TiPtAu (P4/nmm)

The starting structure is a guess, made by putting other elements into another crystal's structure, and relaxing or resizing it with learned potentials.

We optimised the atoms and lattice with plane-wave r2SCAN in our DFT code, keeping the symmetry. We then ran the hybrid HSE06 (our DFT code) on the result. For comparison we relaxed it with PBEsol (our DFT code) and the machine-learned potential PET-OMat-S.

Computing times, on virtual CPUs of a shared AMD EPYC server
Method | k-points | One run
r2SCAN (our DFT code) | 11×11×5 | 42 s on 1 CPU
r2SCAN (VASP) | 11×11×5 | not given
PBEsol (our DFT code) | 11×11×5 | 29 s on 1 CPU
TM (VASP) | 11×11×5 | not given
r2SCAN+rVV10 (our DFT code) | 11×11×5 | 28 s on 1 CPU
HSE06 (our DFT code) | 10×10×5 | 36 s on 8 CPUs
PET-OMat-S | n/a | under 1 s on 1 CPU
PBEsol+DMFT (w2dynamics) | 10×10×4 | not given
One run is the wall time to compute the 6-atom cell from scratch, at fixed geometry with those k-points, plus any analysis of its bands, orbitals and charges, which differs between methods. DMFT's k-points and times are for primitive cells, which can have fewer atoms, and one run covers its bands and all the iterations of its loop.

HSE06 tends to make a metal's bands too wide and its moments too large, so a GGA is often nearer to measurement. The density of states is a broadened average over interpolated bands, and can be 20% or more from the value at the Fermi level itself.

Property | Method and value
Formation energy (eV/atom) | r2SCAN gives −0.788, PBEsol gives −0.747, PET-OMat-S gives −0.731
Volume per atom (Å³) | r2SCAN gives 16.18, PBEsol gives 15.85, PET-OMat-S gives 16.50
Bulk modulus (GPa) | PBEsol gives 200, PET-OMat-S gives 168
Density of states at E_F (states/eV per atom) | r2SCAN gives 0.40, HSE06 gives 0.27, PBEsol gives 0.43
Shear modulus (GPa) | PBEsol gives 52, PET-OMat-S gives 58
Highest phonon at Γ (cm⁻¹) | PBEsol gives 267, PET-OMat-S gives 256

It has no band gap in r2SCAN. It has none in HSE06 either. The force field EAM has no result, as its cell changes shape by over a third as it relaxes. Dynamical mean-field theory (PBEsol+DMFT in w2dynamics; U = 3.7 eV and J = 0.57 eV on Ti d) describes the paramagnet at 600 K. Such results depend on U and J. The paramagnet is a Fermi liquid. It has a mass enhancement of 1.1 and no large unscreened d moment.

At 0 K, PBEsol finds no imaginary vibration at the zone centre.

The crystal is tetragonal (P4/nmm). Its primitive cell in fractional coordinates:
a, b, c = 3.372, 3.372, 8.538 Å; α, β, γ = 90°, 90°, 90°
Ti 0.5 0 0.2325
Ti 0 0.5 0.7675
Pt 0.5 0 0.909
Pt 0 0.5 0.091
Au 0.5 0 0.5881
Au 0 0.5 0.4119